Relaxed structures from a DFT study of a free-standing 3.14 nm thick (100) film of IrAl (Pm-3m); 21 atomic layers, both faces Al-terminated

They can include metastable forms, forms that only their symmetry keeps from distorting, and reference structures, such as a clean host or a free molecule. Many lattices were held, and may come from another functional.

A film (11 Al and 10 Ir atoms), relaxed in PBEsol:
21
Lattice="2.994 0 0 0 2.994 0 0 0 44.9" pbc="T T F"
Al 1.497 1.497 7.411
Ir 0 0 8.917
Al 1.497 1.497 10.468
Ir 0 0 12.003
Al 1.497 1.497 13.484
Ir 0 0 15.001
Al 1.497 1.497 16.483
Ir 0 0 17.982
Al 1.497 1.497 19.47
Ir 0 0 20.961
Al 1.497 1.497 22.45
Ir 0 0 23.939
Al 1.497 1.497 25.43
Ir 0 0 26.918
Al 1.497 1.497 28.417
Ir 0 0 29.899
Al 1.497 1.497 31.416
Ir 0 0 32.897
Al 1.497 1.497 34.432
Ir 0 0 35.983
Al 1.497 1.497 37.489

A film (11 Al and 10 Ir atoms), relaxed in r2SCAN:
21
Lattice="2.994 0 0 0 2.994 0 0 0 44.9" pbc="T T F"
Al 1.497 1.497 7.37
Ir 0 0 8.863
Al 1.497 1.497 10.428
Ir 0 0 11.97
Al 1.497 1.497 13.454
Ir 0 0 14.978
Al 1.497 1.497 16.462
Ir 0 0 17.969
Al 1.497 1.497 19.458
Ir 0 0 20.956
Al 1.497 1.497 22.45
Ir 0 0 23.944
Al 1.497 1.497 25.442
Ir 0 0 26.931
Al 1.497 1.497 28.438
Ir 0 0 29.922
Al 1.497 1.497 31.446
Ir 0 0 32.93
Al 1.497 1.497 34.472
Ir 0 0 36.037
Al 1.497 1.497 37.53

A film (11 Al and 10 Ir atoms, net moment 1.5 μB), relaxed in r2SCAN:
21
Lattice="2.994 0 0 0 2.994 0 0 0 44.9" pbc="T T F"
Al 1.497 1.497 7.402
Ir 0 0 8.884
Al 1.497 1.497 10.428
Ir 0 0 11.952
Al 1.497 1.497 13.444
Ir 0 0 14.959
Al 1.497 1.497 16.451
Ir 0 0 17.957
Al 1.497 1.497 19.452
Ir 0 0 20.952
Al 1.497 1.497 22.45
Ir 0 0 23.948
Al 1.497 1.497 25.448
Ir 0 0 26.943
Al 1.497 1.497 28.449
Ir 0 0 29.941
Al 1.497 1.497 31.456
Ir 0 0 32.948
Al 1.497 1.497 34.472
Ir 0 0 36.016
Al 1.497 1.497 37.498
